Relaxed structures from a DFT study of Sn on W's site in W (Im-3m)

They can include metastable forms and reference structures, such as a clean host or a free molecule. Learned potentials proposed many of the starting structures, and made any amorphous part.

A periodic cell (SnW215), relaxed in r2SCAN:
216
Lattice="-9.507 9.507 9.507 9.507 -9.507 9.507 9.507 9.507 -9.507" pbc="T T T"
W 7.884 7.884 -7.884
W 6.335 6.335 -6.335
W 9.507 6.329 -6.329
W 6.329 9.507 -6.329
W 4.753 4.753 -4.753
W 7.923 4.754 -4.754
W 11.091 4.754 -4.754
W 4.754 7.923 -4.754
W 4.754 11.091 -4.754
W 7.922 7.922 -4.744
W 3.172 3.172 -3.172
W 6.336 3.168 -3.168
W 9.507 3.168 -3.168
W 12.678 3.168 -3.168
W 3.168 6.336 -3.168
W 6.339 6.339 -3.171
W 9.507 6.338 -3.167
W 3.168 9.507 -3.168
W 6.338 9.507 -3.167
W 3.168 12.678 -3.168
W 1.623 1.623 -1.623
W 4.763 1.585 -1.585
W 7.924 1.584 -1.584
W 11.09 1.584 -1.584
W 14.251 1.585 -1.585
W 1.585 4.763 -1.585
W 4.753 4.753 -1.584
W 7.922 4.753 -1.585
W 11.092 4.753 -1.585
W 1.584 7.924 -1.584
W 4.753 7.922 -1.585
W 7.923 7.923 -1.583
W 1.584 11.09 -1.584
W 4.753 11.092 -1.585
W 1.585 14.251 -1.585
Sn 0 0 0
W 3.156 0 0
W 6.331 0 0
W 9.507 0 0
W 12.683 0 0
W 15.858 0 0
W 0 3.156 0
W 3.178 3.178 0
W 6.34 3.169 0
W 9.507 3.169 0
W 12.674 3.169 0
W 0 6.331 0
W 3.169 6.34 0
W 6.339 6.339 0
W 9.507 6.338 0
W 0 9.507 0
W 3.169 9.507 0
W 6.338 9.507 0
W 0 12.683 0
W 3.169 12.674 0
W 0 15.858 0
W 1.623 -1.623 1.623
W 4.763 -1.585 1.585
W 7.924 -1.584 1.584
W 11.09 -1.584 1.584
W 14.251 -1.585 1.585
W -1.623 1.623 1.623
W 1.623 1.623 1.623
W 4.763 1.585 1.585
W 7.924 1.584 1.584
W 11.09 1.584 1.584
W 14.251 1.585 1.585
W -1.585 4.763 1.585
W 1.585 4.763 1.585
W 4.753 4.753 1.584
W 7.922 4.753 1.585
W 11.092 4.753 1.585
W -1.584 7.924 1.584
W 1.584 7.924 1.584
W 4.753 7.922 1.585
W 7.923 7.923 1.583
W -1.584 11.09 1.584
W 1.584 11.09 1.584
W 4.753 11.092 1.585
W -1.585 14.251 1.585
W 1.585 14.251 1.585
W 3.172 -3.172 3.172
W 6.336 -3.168 3.168
W 9.507 -3.168 3.168
W 12.678 -3.168 3.168
W 0 0 3.156
W 3.178 0 3.178
W 6.34 0 3.169
W 9.507 0 3.169
W 12.674 0 3.169
W -3.172 3.172 3.172
W 0 3.178 3.178
W 3.172 3.172 3.172
W 6.336 3.168 3.168
W 9.507 3.168 3.168
W 12.678 3.168 3.168
W -3.168 6.336 3.168
W 0 6.34 3.169
W 3.168 6.336 3.168
W 6.339 6.339 3.171
W 9.507 6.338 3.167
W -3.168 9.507 3.168
W 0 9.507 3.169
W 3.168 9.507 3.168
W 6.338 9.507 3.167
W -3.168 12.678 3.168
W 0 12.674 3.169
W 3.168 12.678 3.168
W 7.922 7.922 4.744
W 4.753 -4.753 4.753
W 7.923 -4.754 4.754
W 11.091 -4.754 4.754
W 1.585 -1.585 4.763
W 4.753 -1.584 4.753
W 7.922 -1.585 4.753
W 11.092 -1.585 4.753
W -1.585 1.585 4.763
W 1.585 1.585 4.763
W 4.753 1.584 4.753
W 7.922 1.585 4.753
W 11.092 1.585 4.753
W -4.753 4.753 4.753
W -1.584 4.753 4.753
W 1.584 4.753 4.753
W 4.753 4.753 4.753
W 7.923 4.754 4.754
W 11.091 4.754 4.754
W -4.754 7.923 4.754
W -1.585 7.922 4.753
W 1.585 7.922 4.753
W 4.754 7.923 4.754
W -4.754 11.091 4.754
W -1.585 11.092 4.753
W 1.585 11.092 4.753
W 4.754 11.091 4.754
W 6.335 -6.335 6.335
W 9.507 -6.329 6.329
W 3.168 -3.168 6.336
W 6.339 -3.171 6.339
W 9.507 -3.167 6.338
W 0 0 6.331
W 3.169 0 6.34
W 6.339 0 6.339
W 9.507 0 6.338
W -3.168 3.168 6.336
W 0 3.169 6.34
W 3.168 3.168 6.336
W 6.339 3.171 6.339
W 9.507 3.167 6.338
W -6.335 6.335 6.335
W -3.171 6.339 6.339
W 0 6.339 6.339
W 3.171 6.339 6.339
W 6.335 6.335 6.335
W 9.507 6.329 6.329
W -6.329 9.507 6.329
W -3.167 9.507 6.338
W 0 9.507 6.338
W 3.167 9.507 6.338
W 6.329 9.507 6.329
W 7.884 -7.884 7.884
W 4.754 -4.754 7.923
W 7.922 -4.744 7.922
W 1.584 -1.584 7.924
W 4.753 -1.585 7.922
W 7.923 -1.583 7.923
W -1.584 1.584 7.924
W 1.584 1.584 7.924
W 4.753 1.585 7.922
W 7.923 1.583 7.923
W 7.922 4.744 7.922
W -4.754 4.754 7.923
W -1.585 4.753 7.922
W 1.585 4.753 7.922
W 4.754 4.754 7.923
W -7.884 7.884 7.884
W -4.744 7.922 7.922
W -1.583 7.923 7.923
W 1.583 7.923 7.923
W 4.744 7.922 7.922
W 7.884 7.884 7.884
W 6.329 -6.329 9.507
W 3.168 -3.168 9.507
W 6.338 -3.167 9.507
W 0 0 9.507
W 3.169 0 9.507
W 6.338 0 9.507
W -3.168 3.168 9.507
W 0 3.169 9.507
W 3.168 3.168 9.507
W 6.338 3.167 9.507
W -6.329 6.329 9.507
W -3.167 6.338 9.507
W 0 6.338 9.507
W 3.167 6.338 9.507
W 6.329 6.329 9.507
W 4.754 -4.754 11.091
W 1.584 -1.584 11.09
W 4.753 -1.585 11.092
W -1.584 1.584 11.09
W 1.584 1.584 11.09
W 4.753 1.585 11.092
W -4.754 4.754 11.091
W -1.585 4.753 11.092
W 1.585 4.753 11.092
W 4.754 4.754 11.091
W 3.168 -3.168 12.678
W 0 0 12.683
W 3.169 0 12.674
W -3.168 3.168 12.678
W 0 3.169 12.674
W 3.168 3.168 12.678
W 1.585 -1.585 14.251
W -1.585 1.585 14.251
W 1.585 1.585 14.251
W 0 0 15.858
